Relaxed structures from a DFT study of these cases:
- interstitial Ag in Ta2N (P-31m)
- Ag on N's site in Ta2N (P-31m)
- Ag on Ta's site in Ta2N (P-31m)
- dissolved Ag in Ta2N (P-31m)
- Ag migration by the interstitial mechanism in Ta2N (P-31m)
- Ag migration by the vacancy mechanism in Ta2N (P-31m)

They can include metastable forms and reference structures, such as a clean host or a free molecule. Learned potentials proposed many of the starting structures, and made any amorphous part.

The perfect supercell (36 N and 72 Ta atoms), relaxed in r2SCAN:
108
Lattice="-5.2904 9.1632 4.9315 5.2904 9.1632 -4.9315 -10.5807 0 -4.9315" pbc="T T T"
Ta -6.178 7.636 -8.646
Ta -3.534 9.162 -8.646
Ta -6.178 10.689 -8.646
N -5.296 6.108 -7.397
N -2.651 7.635 -7.397
N -2.651 10.689 -7.397
N -5.296 12.217 -7.397
Ta -7.06 6.107 -6.148
Ta -4.415 7.636 -6.148
Ta -7.059 9.162 -6.148
Ta -1.768 9.162 -6.148
Ta -4.415 10.689 -6.148
Ta -7.06 12.217 -6.148
N -7.941 4.581 -4.931
N -2.651 4.581 -4.931
N -5.296 9.162 -4.931
N -0.006 9.162 -4.931
N 5.284 9.162 -4.931
N -7.941 13.744 -4.931
N -2.651 13.744 -4.931
Ta -6.177 1.526 -3.715
Ta -8.823 3.054 -3.715
Ta -3.532 3.054 -3.715
Ta -11.469 4.581 -3.715
Ta -6.179 4.581 -3.715
Ta -0.888 4.581 -3.715
Ta -8.823 6.107 -3.715
Ta -3.532 6.107 -3.715
Ta 1.758 6.107 -3.715
Ta -11.468 7.636 -3.715
Ta -6.178 7.636 -3.715
Ta -0.887 7.636 -3.715
Ta -8.824 9.162 -3.715
Ta -3.534 9.162 -3.715
Ta 1.757 9.162 -3.715
Ta -11.468 10.689 -3.715
Ta -6.177 10.689 -3.715
Ta -0.887 10.689 -3.715
Ta -8.823 12.217 -3.715
Ta -3.532 12.217 -3.715
Ta 1.758 12.217 -3.715
Ta -11.469 13.744 -3.715
Ta -6.179 13.744 -3.715
Ta -0.888 13.744 -3.715
Ta -8.823 15.27 -3.715
Ta -3.532 15.27 -3.715
Ta -6.177 16.799 -3.715
N -2.651 1.526 -2.466
N -5.296 3.053 -2.466
N -0.006 3.054 -2.465
N -10.586 6.108 -2.465
N -5.296 6.108 -2.466
N -0.006 6.108 -2.465
N -7.941 7.635 -2.465
N -2.651 7.635 -2.465
N 2.639 7.635 -2.466
N -7.941 10.69 -2.465
N -2.651 10.689 -2.465
N 2.639 10.689 -2.465
N -10.587 12.217 -2.466
N -5.296 12.217 -2.465
N -0.006 12.217 -2.465
N -5.296 15.271 -2.465
N -0.006 15.271 -2.465
N -2.651 16.798 -2.465
Ta -4.415 1.526 -1.216
Ta -7.06 3.054 -1.216
Ta -1.77 3.054 -1.216
Ta -9.704 4.581 -1.216
Ta -4.414 4.581 -1.216
Ta 0.877 4.581 -1.216
Ta -12.35 6.107 -1.216
Ta -7.06 6.107 -1.216
Ta -1.77 6.107 -1.216
Ta -9.705 7.636 -1.216
Ta -4.415 7.636 -1.216
Ta 0.875 7.636 -1.216
Ta -12.349 9.162 -1.216
Ta -7.059 9.162 -1.216
Ta -1.768 9.162 -1.216
Ta -9.705 10.689 -1.216
Ta -4.415 10.689 -1.216
Ta 0.875 10.689 -1.216
Ta -12.351 12.217 -1.216
Ta -7.06 12.217 -1.216
Ta -1.77 12.217 -1.216
Ta -9.704 13.744 -1.216
Ta -4.414 13.744 -1.216
Ta 0.877 13.744 -1.216
Ta -7.06 15.27 -1.216
Ta -1.77 15.27 -1.216
Ta -4.415 16.799 -1.216
N -2.651 4.581 0
N -10.586 9.162 0
N -5.296 9.162 0
N -0.006 9.162 0
N -2.651 13.744 0
Ta -3.532 6.107 1.217
Ta -6.177 7.636 1.217
Ta -8.824 9.162 1.217
Ta -3.534 9.162 1.217
Ta -6.178 10.689 1.217
Ta -3.532 12.217 1.217
N -2.651 7.635 2.466
N -2.651 10.69 2.466
Ta -4.415 7.636 3.715
Ta -7.059 9.162 3.715
Ta -4.415 10.689 3.715
